Relaxed crystal structures

MgPd2As (Pnma), relaxed in r2SCAN:
{"group": "Pnma", "cell": {"a": 6.653, "b": 7.117, "c": 5.626}, "sites": [["Mg", "4c", 0.0166, 0.25, 0.1552], ["Pd", "8d", 0.2013, 0.0486, 0.5711], ["As", "4c", 0.3743, 0.25, 0.8683]]}

MgZrAs2 (I41/amd), relaxed in r2SCAN:
{"group": "I4_1/amd", "origin": 1, "cell": {"a": 5.48, "c": 11.09}, "sites": [["Zr", "4a", 0, 0, 0], ["Mg", "4b", 0, 0, 0.5], ["As", "8e", 0, 0, 0.2465]]}

Sc2MgZrAs4 (I4/mmm), relaxed in r2SCAN:
{"group": "I4/mmm", "cell": {"a": 5.477, "c": 11.027}, "sites": [["Zr", "2a", 0, 0, 0], ["Mg", "2b", 0, 0, 0.5], ["Sc", "4d", 0, 0.5, 0.25], ["As", "4c", 0, 0.5, 0], ["As", "4e", 0, 0, 0.2466]]}

Sc2MgHfAs4 (I4/mmm), relaxed in r2SCAN:
{"group": "I4/mmm", "cell": {"a": 5.457, "c": 11.014}, "sites": [["Hf", "2a", 0, 0, 0], ["Mg", "2b", 0, 0, 0.5], ["Sc", "4d", 0, 0.5, 0.25], ["As", "4c", 0, 0.5, 0], ["As", "4e", 0, 0, 0.2447]]}

MgHfAs2 (I41/amd), relaxed in r2SCAN:
{"group": "I4_1/amd", "origin": 1, "cell": {"a": 5.443, "c": 11.055}, "sites": [["Hf", "4a", 0, 0, 0], ["Mg", "4b", 0, 0, 0.5], ["As", "8e", 0, 0, 0.245]]}

MgHfAs2 (R-3m), relaxed in r2SCAN:
{"group": "R-3m", "cell": {"a": 3.848, "c": 19.213}, "sites": [["Mg", "3a", 0, 0, 0], ["Hf", "3b", 0, 0, 0.5], ["As", "6c", 0, 0, 0.2481]]}

Sc11Mg4Hf5As20 (I4/m), relaxed in r2SCAN:
{"group": "I4/m", "cell": {"a": 12.199, "c": 10.98}, "sites": [["Sc", "2a", 0, 0, 0], ["Mg", "8h", 0.4014, 0.8, 0], ["Hf", "2b", 0, 0, 0.5], ["Hf", "8h", 0.3008, 0.1006, 0], ["Sc", "4d", 0, 0.5, 0.25], ["Sc", "16i", 0.2004, 0.8999, 0.2505], ["As", "4c", 0, 0.5, 0], ["As", "8h", 0.1994, 0.9006, 0], ["As", "8h", 0.6991, 0.3991, 0], ["As", "4e", 0, 0, 0.2528], ["As", "16i", 0.3999, 0.8001, 0.2545]]}

Sc4Mg2HfTaAs8 (Cmmm), relaxed in r2SCAN:
{"group": "Cmmm", "cell": {"a": 7.655, "b": 10.945, "c": 7.659}, "sites": [["Ta", "2a", 0, 0, 0], ["Hf", "2c", 0.5, 0, 0.5], ["Mg", "2b", 0.5, 0, 0], ["Mg", "2d", 0, 0, 0.5], ["Sc", "8m", 0.25, 0.25, 0.2497], ["As", "8o", 0.2467, 0, 0.2456], ["As", "4i", 0, 0.2415, 0], ["As", "4j", 0, 0.2542, 0.5]]}

Sc8Mg4Hf4As15Te (P4mm), relaxed in r2SCAN:
{"group": "P4mm", "cell": {"a": 7.754, "c": 11.054}, "sites": [["Hf", "1a", 0, 0, 0.992], ["Hf", "1b", 0.5, 0.5, 0.0001], ["Hf", "2c", 0.5, 0, 0.5029], ["Mg", "2c", 0.5, 0, 0.0015], ["Mg", "1a", 0, 0, 0.5203], ["Mg", "1b", 0.5, 0.5, 0.508], ["Sc", "4d", 0.2597, 0.2597, 0.2533], ["Sc", "4d", 0.2512, 0.2512, 0.7523], ["As", "4d", 0.2497, 0.2497, 1.0029], ["As", "4d", 0.25, 0.25, 0.5026], ["Te", "1a", 0, 0, 0.2549], ["As", "1a", 0, 0, 0.7577], ["As", "1b", 0.5, 0.5, 0.2481], ["As", "1b", 0.5, 0.5, 0.759], ["As", "2c", 0.5, 0, 0.2572], ["As", "2c", 0.5, 0, 0.7466]]}

Lu2MgHfAs4 (I4/mmm), relaxed in r2SCAN:
{"group": "I4/mmm", "cell": {"a": 5.563, "c": 11.254}, "sites": [["Hf", "2a", 0, 0, 0], ["Mg", "2b", 0, 0, 0.5], ["Lu", "4d", 0, 0.5, 0.25], ["As", "4c", 0, 0.5, 0], ["As", "4e", 0, 0, 0.2414]]}

MgHfAs2 (P-3m1), relaxed in r2SCAN:
{"group": "P-3m1", "cell": {"a": 3.821, "c": 6.519}, "sites": [["Hf", "1a", 0, 0, 0], ["Mg", "1b", 0, 0, 0.5], ["As", "2d", "1/3", "2/3", 0.2445]]}

MgHfAs2 (P3m1), relaxed in r2SCAN:
{"group": "P3m1", "cell": {"a": 3.937, "c": 6.9}, "sites": [["Hf", "1a", 0, 0, 0], ["As", "1b", "1/3", "2/3", 0.2012], ["Mg", "1b", "1/3", "2/3", 0.5714], ["As", "1c", "2/3", "1/3", 0.7602]]}

MgHfAs2 (Pnnm), relaxed in r2SCAN:
{"group": "Pnnm", "cell": {"a": 6.436, "b": 6.716, "c": 3.818}, "sites": [["Hf", "2a", 0, 0, 0], ["Mg", "2d", 0, 0.5, 0.5], ["As", "4g", 0.256, 0.3321, 0]]}
